Relaxed structures: C2/m TaAs2(20-1) on P-3m1 CaMg2Bi2(10-11)

5 cells of TaAs2(20-1) on 3 of CaMg2Bi2(10-11), with [1-52] along [1-10-1]; the film is strained by +4.4% and +1.9% in the plane and −1.2% along its normal. The learned potential PET-MAD placed the film on the substrate, for up to three pairs of terminations. DFT then relaxed up to 6 Å on each side of the interface, with the rest of the substrate held and the rest of the film rigid, and the same atoms of each slab alone.

The interface (60 As, 42 Bi, 21 Ca, 42 Mg and 30 Ta atoms), relaxed in r2SCAN+rVV10:
195
Lattice="-7.1012 -8.6799 0 7.1012 -8.6799 0 0 0 50.4" pbc="T T F"
Mg -0.006 -15.341 6.612
Mg -2.373 -6.661 6.612
Mg 2.361 -6.661 6.612
Bi -2.373 -13.816 6.915
Bi 2.361 -13.816 6.915
Bi -0.006 -5.136 6.915
Ca -4.738 -11.551 7.475
Ca -0.004 -11.551 7.475
Ca 4.73 -11.551 7.475
Bi -2.372 -9.326 7.55
Bi 2.362 -9.326 7.55
Bi -0.005 -0.646 7.55
Mg -4.739 -7.857 8.423
Mg -0.005 -7.857 8.423
Mg 4.729 -7.857 8.423
Mg -2.366 -13.51 9.841
Mg 2.368 -13.51 9.841
Mg 0.001 -4.831 9.841
Bi -0.001 -11.97 10.655
Bi -2.368 -3.29 10.655
Bi 2.366 -3.29 10.655
Ca -2.366 -9.657 10.898
Ca 2.368 -9.657 10.898
Ca 0 -0.977 10.898
Bi -4.734 -7.409 11.307
Bi 0 -7.409 11.307
Bi 4.734 -7.409 11.307
Mg 0 -14.568 12.042
Mg -2.367 -5.888 12.042
Mg 2.367 -5.888 12.042
Mg -4.734 -11.541 13.521
Mg 0 -11.541 13.521
Mg 4.734 -11.541 13.521
Bi -2.367 -10.02 14.257
Bi 2.367 -10.02 14.257
Bi 0 -1.34 14.257
Ca -4.734 -7.746 14.589
Ca 0 -7.746 14.589
Ca 4.734 -7.746 14.589
Bi 0 -14.152 14.921
Bi -2.367 -5.472 14.921
Bi 2.367 -5.472 14.921
Mg -2.367 -12.631 15.656
Mg 2.367 -12.631 15.656
Mg 0 -3.951 15.656
Mg -2.367 -9.604 17.135
Mg 2.367 -9.604 17.135
Mg 0 -0.924 17.135
Bi -4.734 -8.084 17.871
Bi 0 -8.084 17.871
Bi 4.734 -8.084 17.871
Ca 0 -14.489 18.203
Ca -2.367 -5.809 18.203
Ca 2.367 -5.809 18.203
Bi -2.367 -12.215 18.534
Bi 2.367 -12.215 18.534
Bi 0 -3.535 18.534
Mg -4.734 -10.695 19.27
Mg 0 -10.695 19.27
Mg 4.734 -10.695 19.27
Mg -4.734 -7.668 20.749
Mg 0 -7.668 20.749
Mg 4.734 -7.668 20.749
Bi 0 -14.827 21.484
Bi -2.367 -6.147 21.484
Bi 2.367 -6.147 21.484
Ca -2.367 -12.553 21.816
Ca 2.367 -12.553 21.816
Ca 0 -3.873 21.816
Bi -4.734 -10.279 22.148
Bi 0 -10.279 22.148
Bi 4.734 -10.279 22.148
Mg -2.367 -8.758 22.884
Mg 2.367 -8.758 22.884
Mg 0 -0.078 22.884
Mg 0 -14.411 24.363
Mg -2.367 -5.731 24.363
Mg 2.367 -5.731 24.363
Bi -2.367 -12.89 25.098
Bi 2.367 -12.89 25.098
Bi 0 -4.211 25.098
Ca -4.734 -10.628 25.439
Ca -0.007 -10.638 25.439
Ca 4.733 -10.63 25.428
Bi -0.003 -17.05 25.846
Bi -2.385 -8.377 25.806
Bi 2.371 -8.392 25.775
Mg -0.012 -6.863 26.312
Mg 4.722 -6.844 26.4
Mg -4.729 -6.815 26.451
Mg -2.403 -12.431 27.944
Mg 2.367 -12.37 27.997
Mg -0.003 -3.576 27.975
Bi -0.069 -10.997 28.769
Bi -4.673 -10.83 28.765
Bi 4.685 -10.854 29.055
Bi 0.031 -6.278 29.124
Ca 2.162 -8.713 29.168
Bi 4.61 -6.522 29.334
Bi -4.719 -6.299 29.318
Ca -2.224 -8.658 29.449
Ca -0.001 -17.343 29.604
Mg 2.398 -4.778 29.874
Mg -2.315 -5.003 30.036
Mg -0.167 -13.657 30.178
As 0.887 -11.989 31.945
As 0.855 -8.586 31.902
As 0.793 -1.588 31.938
As 0.715 -15.572 32.003
As 0.803 -5.128 31.998
As -2.462 -13.692 32.104
As -2.443 -10.251 32.087
As 4.662 -8.594 32.137
As -2.391 -6.936 32.093
As -2.42 -3.323 32.102
Ta 2.756 -13.841 32.746
Ta -4.379 -11.985 32.802
Ta 2.752 -10.266 32.826
Ta -4.397 -8.587 32.848
Ta 2.767 -6.87 32.813
Ta -0.126 -13.783 33.794
Ta -0.131 -10.305 33.793
Ta -0.127 -6.862 33.805
Ta -0.148 -3.319 33.781
Ta 6.949 -8.577 33.876
As -2.174 -12.034 34.333
As -2.166 -8.6 34.344
As -2.179 -5.111 34.32
As 4.932 -10.258 34.397
As 4.934 -6.843 34.382
As 1.856 -12.066 34.633
As 1.855 -5.082 34.636
As -5.276 -10.306 34.685
As 1.855 -8.568 34.672
As -5.257 -6.826 34.676
As 0.171 -13.773 36.517
As 0.174 -10.305 36.511
As -6.93 -8.565 36.539
As 0.166 -6.832 36.516
As 0.163 -3.359 36.515
As -2.92 -12.039 36.752
As 4.182 -10.303 36.752
As -2.92 -8.567 36.752
As 4.182 -6.831 36.752
As -2.92 -5.095 36.752
Ta 2.171 -12.041 37.336
Ta -4.931 -10.305 37.336
Ta 2.171 -8.569 37.336
Ta -4.931 -6.833 37.336
Ta 2.171 -5.097 37.336
Ta -0.753 -15.508 38.402
Ta -0.753 -12.036 38.402
Ta -0.753 -8.564 38.402
Ta -0.753 -5.092 38.402
Ta -0.753 -1.62 38.402
As -2.762 -13.788 38.986
As 4.34 -12.052 38.986
As -2.762 -10.316 38.986
As 4.34 -8.58 38.986
As -2.762 -6.844 38.986
As 1.278 -13.769 39.218
As 1.278 -10.297 39.218
As -5.823 -8.561 39.218
As 1.278 -6.825 39.218
As 1.278 -3.353 39.218
As -0.46 -15.509 41.059
As -0.46 -12.037 41.059
As -0.46 -8.565 41.059
As -0.46 -5.093 41.059
As -0.46 -1.621 41.059
As 3.555 -12.039 41.384
As -3.546 -10.303 41.384
As 3.555 -8.567 41.384
As -3.546 -6.831 41.384
As 3.555 -5.095 41.384
Ta 1.535 -13.773 41.946
Ta 1.535 -10.301 41.946
Ta -5.566 -8.565 41.946
Ta 1.535 -6.829 41.946
Ta 1.535 -3.357 41.946
Ta -1.342 -13.774 42.907
Ta -1.342 -10.302 42.907
Ta 5.759 -8.566 42.907
Ta -1.342 -6.83 42.907
Ta -1.342 -3.358 42.907
As -3.284 -12.039 43.518
As 3.817 -10.303 43.518
As -3.284 -8.567 43.518
As 3.817 -6.831 43.518
As -3.285 -5.095 43.518
As 0.523 -15.511 43.807
As 0.523 -12.039 43.807
As 0.523 -8.566 43.807
As 0.523 -5.095 43.807
As 0.523 -1.623 43.807

The strained slab of C2/m TaAs2(20-1) alone (60 As and 30 Ta atoms), relaxed in r2SCAN+rVV10:
90
Lattice="-7.1012 -8.6799 0 7.1012 -8.6799 0 0 0 25.6" pbc="T T F"
As 0.859 -15.489 6.826
As 0.859 -12.017 6.826
As 0.859 -8.545 6.826
As 0.859 -5.073 6.826
As 0.859 -1.601 6.826
As -2.419 -13.754 7.144
As -2.418 -10.281 7.144
As 4.683 -8.546 7.145
As -2.418 -6.81 7.144
As -2.419 -3.337 7.144
Ta 2.706 -13.753 7.77
Ta 2.706 -10.281 7.77
Ta -4.395 -8.545 7.77
Ta 2.706 -6.809 7.77
Ta 2.706 -3.337 7.77
Ta -0.101 -17.225 8.716
Ta -0.101 -13.753 8.716
Ta -0.101 -10.281 8.716
Ta -0.101 -6.809 8.716
Ta -0.101 -3.337 8.716
As -2.166 -12.017 9.234
As 4.935 -10.281 9.234
As -2.166 -8.545 9.234
As 4.935 -6.809 9.234
As -2.166 -5.073 9.234
As 1.827 -12.017 9.601
As -5.274 -10.281 9.601
As 1.827 -8.545 9.601
As -5.274 -6.809 9.601
As 1.827 -5.073 9.601
As 0.149 -13.752 11.447
As 0.149 -10.28 11.447
As -6.952 -8.544 11.447
As 0.149 -6.808 11.447
As 0.149 -3.336 11.447
As -2.941 -12.015 11.684
As 4.161 -10.279 11.684
As -2.94 -8.543 11.684
As 4.161 -6.808 11.684
As -2.941 -5.072 11.684
Ta 2.15 -12.018 12.268
Ta -4.952 -10.282 12.268
Ta 2.15 -8.546 12.268
Ta -4.952 -6.81 12.268
Ta 2.15 -5.074 12.268
Ta -0.773 -15.485 13.334
Ta -0.773 -12.013 13.334
Ta -0.773 -8.541 13.334
Ta -0.773 -5.069 13.334
Ta -0.773 -1.597 13.334
As -2.783 -13.765 13.919
As 4.319 -12.029 13.919
As -2.783 -10.293 13.919
As 4.319 -8.557 13.919
As -2.783 -6.821 13.919
As 1.257 -13.746 14.15
As 1.257 -10.274 14.15
As -5.844 -8.538 14.15
As 1.257 -6.802 14.15
As 1.257 -3.33 14.15
As -0.481 -15.485 15.991
As -0.481 -12.013 15.991
As -0.481 -8.541 15.991
As -0.481 -5.069 15.991
As -0.481 -1.597 15.991
As 3.534 -12.016 16.316
As -3.567 -10.28 16.316
As 3.534 -8.544 16.316
As -3.567 -6.808 16.316
As 3.534 -5.072 16.316
Ta 1.514 -13.75 16.878
Ta 1.514 -10.278 16.878
Ta -5.587 -8.542 16.878
Ta 1.514 -6.806 16.878
Ta 1.514 -3.334 16.878
Ta -1.363 -13.75 17.839
Ta -1.363 -10.278 17.839
Ta 5.738 -8.542 17.839
Ta -1.363 -6.806 17.839
Ta -1.363 -3.334 17.839
As -3.305 -12.016 18.45
As 3.796 -10.28 18.45
As -3.305 -8.544 18.45
As 3.796 -6.808 18.45
As -3.305 -5.072 18.45
As 0.502 -15.487 18.739
As 0.502 -12.015 18.739
As 0.502 -8.543 18.739
As 0.502 -5.071 18.739
As 0.502 -1.599 18.739
